Relaxed point defects in Hf3Nb2Ge3 (P63/mcm)

Each is one defect in a periodic cell, named by the atoms that it adds and removes. Nearby atoms may have rearranged, and its site needn't be the most stable one. Unless it was free, the lattice is the bulk crystal's, which may come from another functional.

One Hf vacancy (Ge18Hf17Nb12), relaxed in r2SCAN:
47
Lattice="3.9366 -6.8184 5.3974 -7.8732 0 5.3974 -3.9366 -6.8184 -5.3974" pbc="T T T"
Ge -1.542 -10.962 -1.33
Hf -2.939 -8.53 -1.346
Ge -8.75 -6.818 -1.332
Hf -5.948 -6.818 -1.348
Hf -2.939 -5.107 -1.346
Ge -1.542 -2.675 -1.33
Nb -3.94 -11.357 0.002
Nb 0.009 -9.097 0.018
Nb 0.009 -4.54 0.018
Nb -3.94 -2.279 0.002
Ge -2.4 -9.484 1.346
Hf -4.943 -8.523 1.348
Hf -4.943 -5.113 1.348
Ge -2.4 -4.153 1.346
Hf -1.016 -11.927 1.357
Ge -6.347 -10.963 1.355
Ge -7.104 -6.818 1.356
Hf -1.919 -6.818 1.376
Ge 0.864 -6.818 1.354
Ge -6.347 -2.674 1.355
Hf -1.016 -1.71 1.357
Nb -3.94 -11.37 2.696
Nb -7.867 -9.094 2.716
Nb 0.007 -9.107 2.694
Nb -7.867 -4.542 2.716
Nb 0.007 -4.53 2.694
Nb -3.94 -2.267 2.696
Ge -5.479 -9.484 4.038
Hf -2.931 -8.557 4.046
Ge -8.737 -6.818 4.045
Ge -0.85 -6.818 4.048
Hf 1.951 -6.818 4.048
Hf -2.931 -5.08 4.046
Ge -5.479 -4.152 4.038
Hf -6.875 -11.914 4.051
Ge -1.542 -10.98 4.052
Hf -5.942 -6.818 4.053
Ge -1.542 -2.656 4.052
Hf -6.875 -1.722 4.051
Nb -3.938 -11.366 5.391
Nb -3.938 -2.27 5.391
Hf -1.97 -6.818 6.728
Ge 0.82 -6.818 6.745
Ge -6.316 -11.139 6.75
Hf -4.977 -8.603 6.752
Hf -4.977 -5.034 6.752
Ge -6.316 -2.498 6.75

One Nb vacancy (Ge18Hf18Nb11), relaxed in r2SCAN:
47
Lattice="3.9366 -6.8184 5.3974 -7.8732 0 5.3974 -3.9366 -6.8184 -5.3974" pbc="T T T"
Hf -2.938 -8.555 -1.361
Hf -5.944 -6.826 -1.355
Hf -2.912 -5.092 -1.352
Ge -1.514 -10.94 -1.341
Ge -8.734 -6.815 -1.344
Ge -1.537 -2.654 -1.341
Nb -3.908 -11.347 0
Nb -7.873 -9.091 0.032
Nb 0 -4.579 0
Ge -6.343 -10.979 1.341
Ge -2.358 -9.478 1.341
Ge 0.844 -6.856 1.341
Ge -7.004 -6.822 1.341
Ge -2.396 -4.156 1.344
Ge -6.338 -2.665 1.344
Hf -1.005 -11.904 1.361
Hf -4.92 -8.569 1.352
Hf -9.802 -6.795 1.352
Hf -1.933 -6.814 1.361
Hf -4.934 -5.076 1.355
Hf -1.01 -1.735 1.355
Nb 0 -9.091 2.624
Nb -3.937 -11.352 2.699
Nb -7.883 -4.551 2.699
Nb 0.01 -4.551 2.699
Nb -3.937 -2.273 2.699
Nb -7.873 -9.091 2.773
Hf -6.868 -11.904 4.036
Hf -2.953 -8.569 4.046
Hf -5.94 -6.814 4.036
Hf 1.929 -6.795 4.046
Hf -2.939 -5.076 4.042
Hf -6.863 -1.735 4.042
Ge -1.53 -10.979 4.057
Ge -5.516 -9.478 4.057
Ge -8.717 -6.856 4.057
Ge -0.869 -6.822 4.057
Ge -5.477 -4.156 4.054
Ge -1.535 -2.665 4.054
Nb -3.966 -11.347 5.397
Nb 0 -9.091 5.365
Ge -6.36 -10.94 6.738
Ge 0.861 -6.815 6.741
Hf -4.961 -5.092 6.749
Ge -6.336 -2.654 6.738
Hf -4.935 -8.555 6.759
Hf -1.929 -6.826 6.753

One Ge vacancy (Ge17Hf18Nb12), relaxed in r2SCAN:
47
Lattice="3.9366 -6.8184 5.3974 -7.8732 0 5.3974 -3.9366 -6.8184 -5.3974" pbc="T T T"
Ge -1.541 -10.958 -1.355
Hf -5.939 -6.818 -1.375
Ge -1.541 -2.679 -1.355
Hf -2.943 -8.535 -1.347
Ge -8.708 -6.818 -1.316
Hf -2.943 -5.102 -1.347
Nb -7.864 -9.08 0.005
Nb 0 -9.1 0.01
Nb -7.864 -4.556 0.005
Nb 0 -4.536 0.01
Nb -3.953 -2.287 -0.005
Hf -1.01 -11.898 1.346
Ge -6.346 -10.961 1.348
Hf -1.906 -6.818 1.325
Ge -6.346 -2.676 1.348
Hf -1.01 -1.739 1.346
Ge -2.436 -9.464 1.352
Hf -4.999 -8.466 1.353
Hf -9.637 -6.818 1.353
Ge 0.865 -6.818 1.356
Hf -4.999 -5.17 1.353
Ge -2.436 -4.173 1.352
Nb -3.951 -11.351 2.692
Nb -7.863 -9.079 2.694
Nb 0.003 -9.099 2.695
Nb -7.863 -4.558 2.694
Nb 0.003 -4.538 2.695
Nb -3.951 -2.286 2.692
Hf -6.873 -11.893 4.033
Ge -1.541 -10.989 4.035
Ge -8.699 -6.818 4.011
Hf 1.935 -6.818 4.042
Ge -1.541 -2.648 4.035
Hf -6.873 -1.744 4.033
Ge -5.471 -9.478 4.064
Hf -2.931 -8.563 4.058
Hf -5.926 -6.818 4.078
Ge -0.863 -6.818 4.051
Hf -2.931 -5.073 4.058
Ge -5.471 -4.158 4.064
Nb -0.016 -4.531 5.393
Ge -6.33 -11 6.744
Hf -4.95 -8.564 6.743
Ge 0.843 -6.818 6.733
Hf -4.95 -5.073 6.743
Ge -6.33 -2.637 6.744
Hf -1.951 -6.818 6.764
